Relaxed surfaces of TeV7 (Im-3m)

Miller indices refer to the conventional cell with roughly a = 6.1 Å. A slab's termination, or an adsorbate's site, needn't be the most stable one. Unless it was free, the lattice is the bulk crystal's, which may come from another functional.

A (110) slab (3 Te and 21 V atoms), relaxed in r2SCAN:
24
Lattice="5.2658 0 0 -1.7553 4.9646 0 0 0 27.4584" pbc="T T F"
Te 2.413 3.589 7.35
V -0.241 3.92 7.822
V 1.485 2.137 9.466
V 4.211 2.263 9.496
V 0.787 4.707 9.617
V 3.5 4.765 9.559
V 3.429 0.992 11.55
V 2.495 3.388 11.54
V 0.833 1.081 11.558
V -0.125 3.465 11.642
V 1.688 2.208 13.729
V 4.316 2.236 13.729
V 0.814 4.673 13.729
Te 3.439 4.714 13.729
V -0.125 3.465 15.816
V 3.429 0.992 15.909
V 0.833 1.081 15.9
V 2.495 3.388 15.918
V 0.787 4.707 17.842
V 3.5 4.765 17.899
V 1.485 2.137 17.993
V 4.211 2.263 17.962
V -0.241 3.92 19.636
Te 2.413 3.589 20.108
